Relaxed structures from a DFT study of Cu (Fm-3m); under a constant hydrostatic tension of 2 GPa, in tension along [100]

They can include metastable forms, forms that only their symmetry keeps from distorting, and reference structures, such as a clean host or a free molecule. Many lattices were held, and may come from another functional.

The crystal (Cu), relaxed in r2SCAN with its tensile strain held at 1% and its other strains free, under a hydrostatic tension of 2 GPa:
{"group": "I4/mmm", "cell": {"a": 2.527, "c": 3.624}, "sites": [["Cu", "2a", 0, 0, 0]]}

The crystal (Cu), relaxed in r2SCAN with its tensile strain held at 2.5% and its other strains free, under a hydrostatic tension of 2 GPa:
{"group": "I4/mmm", "cell": {"a": 2.513, "c": 3.678}, "sites": [["Cu", "2a", 0, 0, 0]]}

The crystal (Cu), relaxed in r2SCAN with its tensile strain held at 5% and its other strains free, under a hydrostatic tension of 2 GPa:
{"group": "I4/mmm", "cell": {"a": 2.491, "c": 3.768}, "sites": [["Cu", "2a", 0, 0, 0]]}

The crystal (Cu), relaxed in r2SCAN with its tensile strain held at 7.5% and its other strains free, under a hydrostatic tension of 2 GPa:
{"group": "I4/mmm", "cell": {"a": 2.472, "c": 3.858}, "sites": [["Cu", "2a", 0, 0, 0]]}

The crystal (Cu), relaxed in r2SCAN with its tensile strain held at 10% and its other strains free, under a hydrostatic tension of 2 GPa:
{"group": "I4/mmm", "cell": {"a": 2.456, "c": 3.947}, "sites": [["Cu", "2a", 0, 0, 0]]}

The crystal (Cu), relaxed in r2SCAN with its tensile strain held at 12.5% and its other strains free, under a hydrostatic tension of 2 GPa:
{"group": "I4/mmm", "cell": {"a": 2.441, "c": 4.037}, "sites": [["Cu", "2a", 0, 0, 0]]}

The crystal (Cu), relaxed in r2SCAN with its tensile strain held at 15% and its other strains free, under a hydrostatic tension of 2 GPa:
{"group": "I4/mmm", "cell": {"a": 2.431, "c": 4.127}, "sites": [["Cu", "2a", 0, 0, 0]]}

The crystal (Cu), relaxed in r2SCAN with its tensile strain held at 17.5% and its other strains free, under a hydrostatic tension of 2 GPa:
{"group": "I4/mmm", "cell": {"a": 2.42, "c": 4.216}, "sites": [["Cu", "2a", 0, 0, 0]]}

The crystal (Cu), relaxed in r2SCAN with its tensile strain held at 20% and its other strains free, under a hydrostatic tension of 2 GPa:
{"group": "I4/mmm", "cell": {"a": 2.412, "c": 4.306}, "sites": [["Cu", "2a", 0, 0, 0]]}

The crystal (Cu), relaxed in r2SCAN with its tensile strain held at 22.5% and its other strains free, under a hydrostatic tension of 2 GPa:
{"group": "I4/mmm", "cell": {"a": 2.405, "c": 4.396}, "sites": [["Cu", "2a", 0, 0, 0]]}

The crystal (Cu), relaxed in r2SCAN with its tensile strain held at 25% and its other strains free, under a hydrostatic tension of 2 GPa:
{"group": "I4/mmm", "cell": {"a": 2.399, "c": 4.485}, "sites": [["Cu", "2a", 0, 0, 0]]}

The crystal (Cu), relaxed in r2SCAN with its tensile strain held at 27.5% and its other strains free, under a hydrostatic tension of 2 GPa:
{"group": "I4/mmm", "cell": {"a": 2.394, "c": 4.575}, "sites": [["Cu", "2a", 0, 0, 0]]}

The crystal (Cu), relaxed in r2SCAN with its tensile strain held at 30% and its other strains free, under a hydrostatic tension of 2 GPa:
{"group": "I4/mmm", "cell": {"a": 2.39, "c": 4.665}, "sites": [["Cu", "2a", 0, 0, 0]]}

The crystal (Cu), relaxed in r2SCAN with its tensile strain held at 32.5% and its other strains free, under a hydrostatic tension of 2 GPa:
{"group": "I4/mmm", "cell": {"a": 2.385, "c": 4.755}, "sites": [["Cu", "2a", 0, 0, 0]]}

The crystal (Cu), relaxed in r2SCAN with its tensile strain held at 35% and its other strains free, under a hydrostatic tension of 2 GPa:
{"group": "I4/mmm", "cell": {"a": 2.383, "c": 4.844}, "sites": [["Cu", "2a", 0, 0, 0]]}

The crystal (Cu), relaxed in r2SCAN with its tensile strain held at 40% and its other strains free, under a hydrostatic tension of 2 GPa:
{"group": "I4/mmm", "cell": {"a": 2.376, "c": 5.024}, "sites": [["Cu", "2a", 0, 0, 0]]}

The crystal (Cu), relaxed in r2SCAN with its tensile strain held at 42.5% and its other strains free, under a hydrostatic tension of 2 GPa:
{"group": "I4/mmm", "cell": {"a": 2.373, "c": 5.113}, "sites": [["Cu", "2a", 0, 0, 0]]}

The crystal (Cu), relaxed in r2SCAN with its tensile strain held at 37.5% and its other strains free, under a hydrostatic tension of 2 GPa:
{"group": "I4/mmm", "cell": {"a": 2.379, "c": 4.934}, "sites": [["Cu", "2a", 0, 0, 0]]}

The crystal (Cu), relaxed in r2SCAN with its tensile strain held at 26.25% and its other strains free, under a hydrostatic tension of 2 GPa:
{"group": "I4/mmm", "cell": {"a": 2.396, "c": 4.53}, "sites": [["Cu", "2a", 0, 0, 0]]}

The crystal (Cu), relaxed in r2SCAN with its tensile strain held at 25.62% and its other strains free, under a hydrostatic tension of 2 GPa:
{"group": "I4/mmm", "cell": {"a": 2.398, "c": 4.508}, "sites": [["Cu", "2a", 0, 0, 0]]}

The crystal (Cu), relaxed in PBEsol with its tensile strain held at 1% and its other strains free, under a hydrostatic tension of 2 GPa:
{"group": "I4/mmm", "cell": {"a": 2.52, "c": 3.614}, "sites": [["Cu", "2a", 0, 0, 0]]}

The crystal (Cu), relaxed in PBEsol with its tensile strain held at 2.5% and its other strains free, under a hydrostatic tension of 2 GPa:
{"group": "I4/mmm", "cell": {"a": 2.506, "c": 3.667}, "sites": [["Cu", "2a", 0, 0, 0]]}

The crystal (Cu), relaxed in PBEsol with its tensile strain held at 5% and its other strains free, under a hydrostatic tension of 2 GPa:
{"group": "I4/mmm", "cell": {"a": 2.485, "c": 3.757}, "sites": [["Cu", "2a", 0, 0, 0]]}

The crystal (Cu), relaxed in PBEsol with its tensile strain held at 7.5% and its other strains free, under a hydrostatic tension of 2 GPa:
{"group": "I4/mmm", "cell": {"a": 2.466, "c": 3.846}, "sites": [["Cu", "2a", 0, 0, 0]]}

The crystal (Cu), relaxed in PBEsol with its tensile strain held at 10% and its other strains free, under a hydrostatic tension of 2 GPa:
{"group": "I4/mmm", "cell": {"a": 2.449, "c": 3.936}, "sites": [["Cu", "2a", 0, 0, 0]]}

The crystal (Cu), relaxed in PBEsol with its tensile strain held at 12.5% and its other strains free, under a hydrostatic tension of 2 GPa:
{"group": "I4/mmm", "cell": {"a": 2.435, "c": 4.025}, "sites": [["Cu", "2a", 0, 0, 0]]}

The crystal (Cu), relaxed in PBEsol with its tensile strain held at 15% and its other strains free, under a hydrostatic tension of 2 GPa:
{"group": "I4/mmm", "cell": {"a": 2.424, "c": 4.115}, "sites": [["Cu", "2a", 0, 0, 0]]}

The crystal (Cu), relaxed in PBEsol with its tensile strain held at 17.5% and its other strains free, under a hydrostatic tension of 2 GPa:
{"group": "I4/mmm", "cell": {"a": 2.414, "c": 4.204}, "sites": [["Cu", "2a", 0, 0, 0]]}

The crystal (Cu), relaxed in PBEsol with its tensile strain held at 20% and its other strains free, under a hydrostatic tension of 2 GPa:
{"group": "I4/mmm", "cell": {"a": 2.406, "c": 4.293}, "sites": [["Cu", "2a", 0, 0, 0]]}

The crystal (Cu), relaxed in PBEsol with its tensile strain held at 22.5% and its other strains free, under a hydrostatic tension of 2 GPa:
{"group": "I4/mmm", "cell": {"a": 2.398, "c": 4.383}, "sites": [["Cu", "2a", 0, 0, 0]]}

The crystal (Cu), relaxed in PBEsol with its tensile strain held at 25% and its other strains free, under a hydrostatic tension of 2 GPa:
{"group": "I4/mmm", "cell": {"a": 2.393, "c": 4.472}, "sites": [["Cu", "2a", 0, 0, 0]]}

The crystal (Cu), relaxed in PBEsol with its tensile strain held at 27.5% and its other strains free, under a hydrostatic tension of 2 GPa:
{"group": "I4/mmm", "cell": {"a": 2.386, "c": 4.562}, "sites": [["Cu", "2a", 0, 0, 0]]}

The crystal (Cu), relaxed in PBEsol with its tensile strain held at 30% and its other strains free, under a hydrostatic tension of 2 GPa:
{"group": "I4/mmm", "cell": {"a": 2.384, "c": 4.651}, "sites": [["Cu", "2a", 0, 0, 0]]}

The crystal (Cu), relaxed in PBEsol with its tensile strain held at 32.5% and its other strains free, under a hydrostatic tension of 2 GPa:
{"group": "I4/mmm", "cell": {"a": 2.379, "c": 4.741}, "sites": [["Cu", "2a", 0, 0, 0]]}

The crystal (Cu), relaxed in PBEsol with its tensile strain held at 35% and its other strains free, under a hydrostatic tension of 2 GPa:
{"group": "I4/mmm", "cell": {"a": 2.376, "c": 4.83}, "sites": [["Cu", "2a", 0, 0, 0]]}

The crystal (Cu), relaxed in PBEsol with its tensile strain held at 40% and its other strains free, under a hydrostatic tension of 2 GPa:
{"group": "I4/mmm", "cell": {"a": 2.37, "c": 5.009}, "sites": [["Cu", "2a", 0, 0, 0]]}

The crystal (Cu), relaxed in PBEsol with its tensile strain held at 42.5% and its other strains free, under a hydrostatic tension of 2 GPa:
{"group": "I4/mmm", "cell": {"a": 2.367, "c": 5.098}, "sites": [["Cu", "2a", 0, 0, 0]]}

The crystal (Cu), relaxed in PBEsol with its tensile strain held at 37.5% and its other strains free, under a hydrostatic tension of 2 GPa:
{"group": "I4/mmm", "cell": {"a": 2.372, "c": 4.92}, "sites": [["Cu", "2a", 0, 0, 0]]}

The crystal (Cu), relaxed in RPBE with its tensile strain held at 1% and its other strains free, under a hydrostatic tension of 2 GPa:
{"group": "I4/mmm", "cell": {"a": 2.602, "c": 3.731}, "sites": [["Cu", "2a", 0, 0, 0]]}

The crystal (Cu), relaxed in RPBE with its tensile strain held at 2.5% and its other strains free, under a hydrostatic tension of 2 GPa:
{"group": "I4/mmm", "cell": {"a": 2.588, "c": 3.786}, "sites": [["Cu", "2a", 0, 0, 0]]}

The crystal (Cu), relaxed in RPBE with its tensile strain held at 5% and its other strains free, under a hydrostatic tension of 2 GPa:
{"group": "I4/mmm", "cell": {"a": 2.566, "c": 3.879}, "sites": [["Cu", "2a", 0, 0, 0]]}

The crystal (Cu), relaxed in RPBE with its tensile strain held at 7.5% and its other strains free, under a hydrostatic tension of 2 GPa:
{"group": "I4/mmm", "cell": {"a": 2.548, "c": 3.971}, "sites": [["Cu", "2a", 0, 0, 0]]}

The crystal (Cu), relaxed in RPBE with its tensile strain held at 10% and its other strains free, under a hydrostatic tension of 2 GPa:
{"group": "I4/mmm", "cell": {"a": 2.532, "c": 4.063}, "sites": [["Cu", "2a", 0, 0, 0]]}

The crystal (Cu), relaxed in RPBE with its tensile strain held at 12.5% and its other strains free, under a hydrostatic tension of 2 GPa:
{"group": "I4/mmm", "cell": {"a": 2.518, "c": 4.156}, "sites": [["Cu", "2a", 0, 0, 0]]}

The crystal (Cu), relaxed in RPBE with its tensile strain held at 15% and its other strains free, under a hydrostatic tension of 2 GPa:
{"group": "I4/mmm", "cell": {"a": 2.506, "c": 4.248}, "sites": [["Cu", "2a", 0, 0, 0]]}

The crystal (Cu), relaxed in RPBE with its tensile strain held at 17.5% and its other strains free, under a hydrostatic tension of 2 GPa:
{"group": "I4/mmm", "cell": {"a": 2.496, "c": 4.34}, "sites": [["Cu", "2a", 0, 0, 0]]}

The crystal (Cu), relaxed in RPBE with its tensile strain held at 20% and its other strains free, under a hydrostatic tension of 2 GPa:
{"group": "I4/mmm", "cell": {"a": 2.489, "c": 4.433}, "sites": [["Cu", "2a", 0, 0, 0]]}

The crystal (Cu), relaxed in RPBE with its tensile strain held at 22.5% and its other strains free, under a hydrostatic tension of 2 GPa:
{"group": "I4/mmm", "cell": {"a": 2.481, "c": 4.525}, "sites": [["Cu", "2a", 0, 0, 0]]}

The crystal (Cu), relaxed in RPBE with its tensile strain held at 25% and its other strains free, under a hydrostatic tension of 2 GPa:
{"group": "I4/mmm", "cell": {"a": 2.476, "c": 4.618}, "sites": [["Cu", "2a", 0, 0, 0]]}

The crystal (Cu), relaxed in RPBE with its tensile strain held at 27.5% and its other strains free, under a hydrostatic tension of 2 GPa:
{"group": "I4/mmm", "cell": {"a": 2.471, "c": 4.71}, "sites": [["Cu", "2a", 0, 0, 0]]}

The crystal (Cu), relaxed in RPBE with its tensile strain held at 30% and its other strains free, under a hydrostatic tension of 2 GPa:
{"group": "I4/mmm", "cell": {"a": 2.468, "c": 4.802}, "sites": [["Cu", "2a", 0, 0, 0]]}

The crystal (Cu), relaxed in RPBE with its tensile strain held at 32.5% and its other strains free, under a hydrostatic tension of 2 GPa:
{"group": "I4/mmm", "cell": {"a": 2.463, "c": 4.895}, "sites": [["Cu", "2a", 0, 0, 0]]}

The crystal (Cu), relaxed in RPBE with its tensile strain held at 37.5% and its other strains free, under a hydrostatic tension of 2 GPa:
{"group": "I4/mmm", "cell": {"a": 2.459, "c": 5.079}, "sites": [["Cu", "2a", 0, 0, 0]]}

The crystal (Cu), relaxed in RPBE with its tensile strain held at 40% and its other strains free, under a hydrostatic tension of 2 GPa:
{"group": "I4/mmm", "cell": {"a": 2.457, "c": 5.172}, "sites": [["Cu", "2a", 0, 0, 0]]}

The crystal (Cu), relaxed in RPBE with its tensile strain held at 42.5% and its other strains free, under a hydrostatic tension of 2 GPa:
{"group": "I4/mmm", "cell": {"a": 2.453, "c": 5.264}, "sites": [["Cu", "2a", 0, 0, 0]]}

The crystal (Cu), relaxed in RPBE with its tensile strain held at 35% and its other strains free, under a hydrostatic tension of 2 GPa:
{"group": "I4/mmm", "cell": {"a": 2.461, "c": 4.987}, "sites": [["Cu", "2a", 0, 0, 0]]}
